Relaxed structures from a DFT study of interstitial Na at the coherent twin boundary on (111) in ZnSe (F-43m)

They can include metastable forms and reference structures, such as a clean host or a free molecule. Learned potentials proposed many of the starting structures, and made any amorphous part.

A guest at one site (NaSe120Zn120, charge +1), relaxed in r2SCAN:
241
Lattice="12.0207 -6.9402 0 0 13.8803 0 0 0 32.7394" pbc="T T T"
Se 9.905 -3.409 2.381
Se 4.006 -0.003 2.427
Se 7.996 0.012 2.427
Se 12.014 -0.024 2.427
Se 2.002 3.468 2.427
Se 6.12 3.531 2.381
Se 10.037 3.474 2.427
Se 4.01 6.916 2.427
Se 12.019 6.937 2.428
Se 8.028 6.952 2.427
Se 2.002 10.28 2.381
Se 5.988 10.414 2.427
Zn 11.83 -4.52 3.175
Zn 4.195 2.42 3.175
Zn 2.002 12.502 3.175
Zn 6.017 -1.164 3.267
Zn 9.996 -1.116 3.268
Zn 8.06 2.306 3.268
Zn 11.992 2.272 3.268
Zn 2.002 5.79 3.267
Zn 6.029 5.824 3.268
Zn 10.008 5.776 3.267
Zn 4.033 9.212 3.268
Zn 7.965 9.246 3.268
Na 2.002 1.154 4.08
Se 12.013 -4.626 5.711
Se 6.01 -1.16 5.713
Se 10.012 -1.158 5.712
Se 4.011 2.314 5.711
Se 8.015 2.313 5.712
Se 2.002 5.782 5.713
Se 6.012 5.782 5.712
Se 10.015 5.781 5.713
Se -0.001 9.247 5.712
Se 4.005 9.247 5.712
Se 8.009 9.253 5.712
Se 2.002 12.715 5.711
Zn 12.017 -2.297 6.55
Zn 6.026 1.147 6.55
Zn 4.007 4.643 6.55
Zn 12.004 4.613 6.55
Zn 2.002 8.095 6.55
Zn 9.998 8.087 6.55
Zn 4.021 11.553 6.55
Zn 8.013 -2.316 6.55
Zn 10.016 1.154 6.552
Zn 8.012 4.624 6.55
Zn 6.009 8.094 6.552
Zn 2.002 1.154 6.772
Se 8.012 -2.313 8.998
Se 12.018 -2.312 8.997
Se 6.012 1.156 8.997
Se 10.016 1.156 8.999
Se 4.007 4.629 8.997
Se 8.014 4.627 8.998
Se 12.018 4.623 8.997
Se 2.003 8.095 8.998
Se 6.009 8.096 8.999
Se 10.013 8.096 8.997
Se 4.007 11.564 8.997
Se 2.003 1.156 9.133
Zn 8.009 -4.625 9.829
Zn 6.011 -1.158 9.831
Zn 10.012 -1.155 9.829
Zn 8.017 2.315 9.829
Zn 2.002 5.784 9.831
Zn 6.014 5.785 9.829
Zn 10.015 5.782 9.831
Zn -0.001 9.248 9.829
Zn 4.006 9.248 9.829
Zn 11.979 -4.604 9.861
Zn 4.047 2.336 9.861
Zn 2.002 12.676 9.861
Se 8.013 -4.624 12.271
Se 12.014 -4.621 12.294
Se 6.011 -1.155 12.271
Se 10.016 -1.155 12.271
Se 4.014 2.319 12.294
Se 8.015 2.316 12.271
Se 2.004 5.785 12.271
Se 6.012 5.785 12.271
Se 10.017 5.785 12.271
Se 0.001 9.254 12.271
Se 4.007 9.254 12.271
Se 2.004 12.717 12.294
Zn 6.01 -3.469 13.095
Zn 10.008 -3.463 13.107
Zn 4.012 -0.001 13.102
Zn 8.014 0.003 13.095
Zn 2.004 3.477 13.102
Zn 6.02 3.477 13.107
Zn 10.019 3.471 13.095
Zn -0.001 6.941 13.095
Zn 4.008 6.941 13.095
Zn 8.014 6.943 13.095
Zn 12.016 6.939 13.102
Zn 2.004 10.401 13.107
Se 6.011 -3.467 15.54
Se 10.015 -3.465 15.549
Se 0 0.003 15.546
Se 4.009 0.003 15.546
Se 8.015 0.004 15.54
Se 2.005 3.475 15.546
Se 6.015 3.475 15.549
Se 10.019 3.474 15.54
Se 0.001 6.943 15.54
Se 4.008 6.943 15.54
Se 8.015 6.944 15.54
Se 2.005 10.41 15.549
Zn 10.017 -5.78 16.363
Zn 4.009 -2.311 16.363
Zn 8.012 -2.308 16.363
Zn 2.005 1.16 16.363
Zn 6.013 1.16 16.363
Zn 10.019 1.16 16.36
Zn 0 4.632 16.363
Zn 4.009 4.632 16.363
Zn 8.019 4.632 16.363
Zn 2.005 8.096 16.363
Zn 6.012 8.1 16.36
Zn 0.001 11.569 16.363
Se 10.019 -5.779 18.811
Se 4.009 -2.309 18.811
Se 8.015 -2.308 18.811
Se 2.005 1.161 18.811
Se 6.013 1.161 18.811
Se 10.019 1.161 18.809
Se 0.002 4.632 18.811
Se 4.009 4.632 18.811
Se 8.017 4.632 18.811
Se 2.005 8.1 18.811
Se 6.012 8.101 18.809
Se 0.002 11.571 18.811
Zn 8.015 -4.622 19.624
Zn 2.006 -1.153 19.624
Zn 6.012 -1.152 19.626
Zn 10.019 -1.152 19.624
Zn 0.002 2.318 19.624
Zn 4.009 2.318 19.624
Zn 8.016 2.318 19.624
Zn 2.005 5.787 19.626
Zn 6.013 5.788 19.624
Zn 10.02 5.788 19.626
Zn 0.002 9.257 19.624
Zn 4.009 9.257 19.624
Se 8.016 -4.622 22.077
Se 2.006 -1.153 22.076
Se 6.012 -1.152 22.078
Se 10.019 -1.152 22.077
Se 0.002 2.318 22.076
Se 4.01 2.318 22.076
Se 8.016 2.318 22.077
Se 2.006 5.788 22.078
Se 6.013 5.788 22.077
Se 10.019 5.788 22.078
Se 0.002 9.258 22.077
Se 4.009 9.258 22.077
Zn 6.012 -3.466 22.893
Zn 10.019 -3.466 22.893
Zn 0.003 0.005 22.891
Zn 4.008 0.005 22.891
Zn 8.016 0.005 22.893
Zn 2.006 3.474 22.891
Zn 6.013 3.475 22.893
Zn 10.02 3.474 22.893
Zn 0.002 6.944 22.893
Zn 4.01 6.944 22.893
Zn 8.016 6.945 22.893
Zn 2.006 10.414 22.893
Se 6.012 -3.468 25.355
Se 10.018 -3.467 25.356
Se 0.003 0.003 25.353
Se 4.007 0.003 25.353
Se 8.016 0.003 25.355
Se 2.005 3.471 25.353
Se 6.012 3.473 25.356
Se 10.019 3.472 25.355
Se 0.001 6.943 25.355
Se 4.009 6.943 25.355
Se 8.015 6.943 25.355
Se 2.005 10.412 25.356
Zn 8.015 -4.625 26.164
Zn 2.005 -1.155 26.162
Zn 6.011 -1.154 26.158
Zn 10.019 -1.154 26.164
Zn 0.001 2.316 26.162
Zn 4.009 2.316 26.162
Zn 8.015 2.315 26.164
Zn 2.005 5.784 26.158
Zn 6.012 5.786 26.164
Zn 10.02 5.787 26.158
Zn 0.001 9.256 26.164
Zn 4.009 9.256 26.164
Se 8.013 -4.627 28.625
Se 2.004 -1.157 28.622
Se 6.007 -1.155 28.617
Se 10.017 -1.156 28.625
Se 0 2.313 28.622
Se 4.007 2.313 28.622
Se 8.015 2.313 28.625
Se 2.004 5.779 28.617
Se 6.011 5.784 28.625
Se 10.021 5.786 28.617
Se 0 9.253 28.625
Se 4.007 9.253 28.625
Zn 10.018 -5.784 29.424
Zn 4.007 -2.313 29.424
Zn 8.008 -2.31 29.418
Zn 2.004 1.156 29.42
Zn 6.01 1.156 29.424
Zn 10.017 1.156 29.43
Zn 0.001 4.627 29.424
Zn 4.007 4.627 29.424
Zn 8.02 4.63 29.418
Zn 2.004 8.09 29.418
Zn 6.011 8.097 29.43
Zn 0 11.567 29.424
Se 7.995 -2.305 31.88
Se 2.003 1.155 31.889
Se 6.009 1.154 31.891
Se 10.016 1.155 31.896
Se 0 4.624 31.891
Se 4.005 4.624 31.891
Se 8.031 4.635 31.88
Se 2.003 8.074 31.88
Se 6.009 8.095 31.896
Se 10.017 8.095 31.891
Se -0.001 11.566 31.891
Se 4.006 11.566 31.891
Zn 10.001 -3.463 32.649
Zn 6.025 3.477 32.649
Zn 2.003 10.39 32.649
Zn 0.001 -0.001 32.687
Zn 4.004 -0.001 32.687
Zn 8.014 0.002 32.703
Zn 12.015 -0.004 32.703
Zn 2.002 3.466 32.687
Zn 10.02 3.465 32.703
Zn 4.01 6.937 32.703
Zn 8.012 6.943 32.703
Zn 6.006 10.405 32.703

A guest at one site (NaSe120Zn120, charge +1), relaxed in r2SCAN:
241
Lattice="12.0207 -6.9402 0 0 13.8803 0 0 0 32.7394" pbc="T T T"
Se 6.012 -3.469 2.43
Se 10.018 -3.47 2.431
Se 0 0 2.432
Se 4.007 0 2.432
Se 8.014 -0.001 2.43
Se 2.004 3.471 2.432
Se 6.01 3.47 2.431
Se 10.016 3.471 2.43
Se 0.001 6.941 2.43
Se 4.006 6.941 2.43
Se 8.014 6.939 2.43
Se 2.004 10.411 2.431
Zn 8.014 -4.628 3.235
Zn 2.004 -1.156 3.237
Zn 6.011 -1.157 3.239
Zn 10.019 -1.156 3.235
Zn 0 2.314 3.237
Zn 4.007 2.314 3.237
Zn 8.014 2.312 3.235
Zn 2.004 5.784 3.239
Zn 6.009 5.784 3.235
Zn 10.017 5.784 3.239
Zn -0.001 9.255 3.235
Zn 4.008 9.255 3.235
Se 2.004 -1.156 5.698
Se 6.013 -1.158 5.7
Se 10.021 -1.155 5.695
Se 0 2.314 5.698
Se 4.007 2.314 5.698
Se 8.014 2.31 5.695
Se 12.018 2.316 5.695
Se 2.004 5.786 5.7
Se 6.007 5.785 5.695
Se 10.015 5.782 5.7
Se 4.01 9.256 5.695
Se 8.014 9.25 5.695
Zn 10.018 -5.783 6.506
Zn 4.007 -2.313 6.506
Zn 8.021 -2.317 6.498
Zn 2.004 1.157 6.503
Zn 6.011 1.157 6.506
Zn 10.018 1.157 6.509
Zn 0 4.627 6.506
Zn 4.007 4.627 6.506
Zn 8.007 4.623 6.498
Zn 2.004 8.105 6.498
Zn 6.011 8.097 6.509
Zn 0 11.567 6.506
Se 10.018 -5.783 8.978
Se 4.007 -2.313 8.978
Se 8.032 -2.323 8.967
Se 2.004 1.157 8.977
Se 6.01 1.157 8.978
Se 10.018 1.157 8.981
Se 0.001 4.626 8.978
Se 4.007 4.626 8.978
Se 7.996 4.617 8.967
Se 2.004 8.118 8.967
Se 6.011 8.097 8.981
Se 0.001 11.568 8.978
Zn 6.026 -1.165 9.737
Zn 2.004 5.802 9.737
Zn 10.002 5.775 9.737
Zn 2.004 -1.154 9.776
Zn 10.021 -1.153 9.791
Zn 0.002 2.313 9.776
Zn 4.005 2.313 9.776
Zn 8.015 2.309 9.791
Zn 12.016 2.315 9.791
Zn 6.007 5.787 9.791
Zn 8.013 9.249 9.791
Zn 4.012 9.255 9.791
Se 6.121 -1.22 12.208
Se 9.907 5.72 12.208
Se 2.004 5.912 12.208
Se 2.004 -1.157 12.255
Se 10.038 -1.162 12.253
Se 0 2.314 12.255
Se 4.008 2.314 12.255
Se 7.999 2.299 12.253
Se 12.016 2.334 12.253
Se 5.99 5.778 12.253
Se 8.029 9.239 12.253
Se 4.012 9.274 12.253
Zn 4.197 -0.109 13.003
Zn 2.004 3.689 13.003
Zn 11.831 6.831 13.003
Zn 10.009 -3.465 13.092
Zn 8.061 0.005 13.095
Zn 11.993 0.038 13.095
Zn 9.998 3.427 13.095
Zn 6.019 3.475 13.092
Zn 7.967 6.945 13.095
Zn 4.035 6.979 13.095
Zn 2.004 10.4 13.092
Zn 6.03 10.368 13.095
Na 2.004 1.157 13.904
Se 6.013 -3.471 15.539
Se 10.015 -3.468 15.538
Se 4.013 -0.003 15.539
Se 8.016 -0.001 15.539
Se 2.004 3.477 15.539
Se 6.014 3.472 15.538
Se 10.015 3.469 15.539
Se 0 6.943 15.539
Se 4.007 6.943 15.539
Se 8.012 6.939 15.539
Se 12.015 6.937 15.539
Se 2.004 10.407 15.538
Zn 10 -5.772 16.371
Zn 8.012 -2.312 16.372
Zn 12.003 -2.304 16.371
Zn 6.028 1.168 16.371
Zn 10.018 1.157 16.374
Zn 4.025 4.637 16.371
Zn 8.017 4.629 16.372
Zn 2.004 8.094 16.372
Zn 6.011 8.097 16.374
Zn 0.001 11.547 16.371
Zn 4.006 11.547 16.371
Zn 2.004 1.157 16.594
Se 4.01 -2.315 18.814
Se 8.014 -2.313 18.814
Se 6.013 1.156 18.814
Se 10.018 1.157 18.816
Se 0 4.63 18.814
Se 4.007 4.63 18.814
Se 8.014 4.627 18.814
Se 12.018 4.626 18.814
Se 2.004 8.097 18.814
Se 6.011 8.097 18.816
Se 10.015 8.096 18.814
Se 2.004 1.157 18.951
Zn 8.01 -4.625 19.643
Zn 6.013 -1.158 19.645
Zn 10.014 -1.154 19.643
Zn 8.018 2.316 19.643
Zn 2.004 5.787 19.645
Zn 6.014 5.786 19.643
Zn 10.015 5.782 19.645
Zn 0 9.25 19.643
Zn 4.007 9.25 19.643
Zn 11.979 -4.602 19.675
Zn 4.049 2.338 19.675
Zn 2.004 12.676 19.675
Se 8.013 -4.626 22.086
Se 12.013 -4.622 22.108
Se 6.011 -1.157 22.086
Se 10.016 -1.156 22.086
Se 4.014 2.318 22.108
Se 8.015 2.314 22.086
Se 2.004 5.784 22.086
Se 6.011 5.784 22.086
Se 10.017 5.783 22.086
Se 0 9.253 22.086
Se 4.007 9.253 22.086
Se 2.004 12.715 22.108
Zn 10.008 -3.464 22.927
Zn 4.011 -0.002 22.922
Zn 8.014 0.002 22.915
Zn 12.019 0 22.915
Zn 2.004 3.475 22.922
Zn 6.02 3.476 22.927
Zn 10.018 3.469 22.915
Zn 4.009 6.94 22.915
Zn 8.013 6.942 22.915
Zn 12.016 6.938 22.922
Zn 2.004 10.399 22.927
Zn 6.009 10.409 22.915
Se 6.01 -3.47 25.366
Se 10.014 -3.468 25.374
Se 0 0 25.371
Se 4.007 0 25.371
Se 8.014 0.001 25.366
Se 2.003 3.471 25.371
Se 6.013 3.472 25.374
Se 10.018 3.47 25.366
Se 0 6.94 25.366
Se 4.007 6.94 25.366
Se 8.014 6.941 25.366
Se 2.003 10.407 25.374
Zn 2.004 -1.158 26.19
Zn 6.012 -1.157 26.189
Zn 10.016 -1.154 26.19
Zn -0.001 2.314 26.19
Zn 4.008 2.314 26.19
Zn 8.016 2.313 26.19
Zn 12.019 2.312 26.19
Zn 2.004 5.785 26.189
Zn 6.011 5.786 26.19
Zn 10.016 5.783 26.189
Zn 4.009 9.252 26.19
Zn 8.011 9.253 26.19
Se 8.013 -4.627 28.637
Se 2.003 -1.157 28.638
Se 6.011 -1.157 28.637
Se 10.017 -1.156 28.637
Se 0 2.314 28.638
Se 4.007 2.314 28.638
Se 8.014 2.313 28.637
Se 2.003 5.784 28.637
Se 6.01 5.784 28.637
Se 10.017 5.783 28.636
Se -0.001 9.253 28.637
Se 4.008 9.253 28.637
Zn 10.017 -5.784 29.451
Zn 4.007 -2.313 29.451
Zn 8.014 -2.313 29.451
Zn 2.003 1.157 29.452
Zn 6.011 1.157 29.451
Zn 10.017 1.157 29.453
Zn 0 4.627 29.451
Zn 4.007 4.627 29.451
Zn 8.013 4.627 29.451
Zn 2.003 8.098 29.451
Zn 6.01 8.097 29.453
Zn 0 11.567 29.451
Se 10.017 -5.784 31.904
Se 4.007 -2.313 31.904
Se 8.014 -2.314 31.903
Se 2.003 1.157 31.905
Se 6.01 1.157 31.904
Se 10.017 1.157 31.905
Se 0 4.627 31.904
Se 4.007 4.627 31.904
Se 8.013 4.627 31.903
Se 2.003 8.098 31.903
Se 6.01 8.097 31.905
Se 0 11.567 31.904
Zn 6.011 -3.469 32.713
Zn 10.018 -3.47 32.714
Zn 0 0 32.714
Zn 4.007 0 32.714
Zn 8.014 0 32.713
Zn 2.004 3.471 32.714
Zn 6.01 3.47 32.714
Zn 10.017 3.471 32.713
Zn 0.001 6.94 32.713
Zn 4.006 6.94 32.713
Zn 8.014 6.94 32.713
Zn 2.004 10.411 32.714
